Relaxed structures from a DFT study of the Σ7 (321)[-111] symmetric tilt grain boundary in bcc Fe

They can include metastable forms and reference structures, such as a clean host or a free molecule. Learned potentials proposed many of the starting structures, and made any amorphous part.

One form of the boundary (Fe36, net moment 96.4 μB), relaxed in r2SCAN:
{"group": "P2_1", "cell": {"a": 2.482, "b": 27.901, "c": 6.247, "beta": 97.61}, "sites": [["Fe", "2a", 0.0218, 0.3916, 0.8622], ["Fe", "2a", 0.0348, 0.0275, 0.3533], ["Fe", "2a", 0.0414, 0.2681, 0.1457], ["Fe", "2a", 0.0781, 0.1667, 0.5674], ["Fe", "2a", 0.1224, 0.638, 0.077], ["Fe", "2a", 0.1498, 0.9205, 0.7753], ["Fe", "2a", 0.187, 0.3549, 0.512], ["Fe", "2a", 0.1948, 0.5013, 0.2918], ["Fe", "2a", 0.2377, 0.7577, 0.4982], ["Fe", "2a", 0.2402, 0.0557, 0.9958], ["Fe", "2a", 0.3194, 0.6094, 0.717], ["Fe", "2a", 0.3498, 0.8085, 0.1834], ["Fe", "2a", 0.3545, 0.1902, 0.2184], ["Fe", "2a", 0.3988, 0.4736, 0.9319], ["Fe", "2a", 0.4108, 0.944, 0.4235], ["Fe", "2a", 0.4485, 0.0835, 0.6391], ["Fe", "2a", 0.4678, 0.2212, 0.847], ["Fe", "2a", 0.4978, 0.3426, 0.1644]]}

One form of the boundary (Fe34, net moment 91.1 μB), relaxed in r2SCAN:
{"group": "P2_1", "cell": {"a": 2.482, "b": 26.387, "c": 6.247, "beta": 97.61}, "sites": [["Fe", "2a", 0.016, 0.9103, 0.7442], ["Fe", "2a", 0.0432, 0.2668, 0.4935], ["Fe", "2a", 0.0717, 0.0564, 0.9597], ["Fe", "2a", 0.1094, 0.8026, 0.158], ["Fe", "2a", 0.1369, 0.6743, 0.4763], ["Fe", "2a", 0.1576, 0.5286, 0.6831], ["Fe", "2a", 0.158, 0.2131, 0.1787], ["Fe", "2a", 0.2066, 0.9414, 0.389], ["Fe", "2a", 0.2407, 0.3849, 0.9033], ["Fe", "2a", 0.2523, 0.6417, 0.1049], ["Fe", "2a", 0.2749, 0.0861, 0.6001], ["Fe", "2a", 0.3587, 0.4987, 0.327], ["Fe", "2a", 0.4151, 0.3546, 0.5404], ["Fe", "2a", 0.4179, 0.9703, 0.0295], ["Fe", "2a", 0.419, 0.8162, 0.8103], ["Fe", "2a", 0.4337, 0.2239, 0.8221], ["Fe", "2a", 0.4729, 0.1166, 0.2445]]}

The cleaved cell (Fe36, net moment 97.4 μB), relaxed in r2SCAN:
36
Lattice="2.4825 0 0 -0.8275 6.1923 0 0 0 40.9006" pbc="T T F"
Fe 1.74 5.378 7.079
Fe 0.203 3.142 7.718
Fe 1.09 0.933 8.497
Fe 1.025 4.895 9.289
Fe 1.892 2.679 10.027
Fe 0.23 0.466 10.811
Fe 0.224 4.44 11.579
Fe 1.071 2.235 12.322
Fe 1.892 0.019 13.094
Fe 1.871 4.001 13.875
Fe 0.242 1.801 14.61
Fe 0.223 5.766 15.382
Fe 0.996 3.568 16.2
Fe 1.928 1.389 16.864
Fe -0.656 5.336 17.668
Fe 0.05 3.167 18.682
Fe 1.103 1.013 19.036
Fe 0.946 5.051 19.982
Fe -0.011 0.892 21.116
Fe 1.493 3.098 21.396
Fe 0.478 5.234 22.421
Fe 0.709 1.338 23.282
Fe -0.259 3.501 23.94
Fe 1.43 5.7 24.741
Fe 1.464 1.735 25.532
Fe 0.602 3.94 26.265
Fe -0.209 6.141 27.034
Fe -0.199 2.165 27.811
Fe 1.454 4.371 28.571
Fe 1.448 0.384 29.324
Fe 0.627 2.602 30.092
Fe -0.198 4.812 30.87
Fe 2.251 0.834 31.612
Fe 1.488 3.064 32.402
Fe 0.602 5.273 33.182
Fe 0.486 1.315 33.821
